Relaxed crystal structures

LiO2 (Pnnm), relaxed in r2SCAN+rVV10:
{"group": "Pnnm", "cell": {"a": 4.039, "b": 4.815, "c": 2.702}, "sites": [["Li", "2a", 0, 0, 0], ["O", "4g", 0.122, 0.4082, 0]]}

CuO2 (Pnnm), relaxed in r2SCAN+rVV10:
{"group": "Pnnm", "cell": {"a": 4.246, "b": 4.404, "c": 2.931}, "sites": [["Cu", "2a", 0, 0, 0], ["O", "4g", 0.2872, 0.3281, 0]]}

AuO2 (P42/mnm), relaxed in r2SCAN+rVV10:
{"group": "P4_2/mnm", "cell": {"a": 4.543, "c": 3.397}, "sites": [["Au", "2a", 0, 0, 0], ["O", "4f", 0.3118, 0.3118, 0]]}
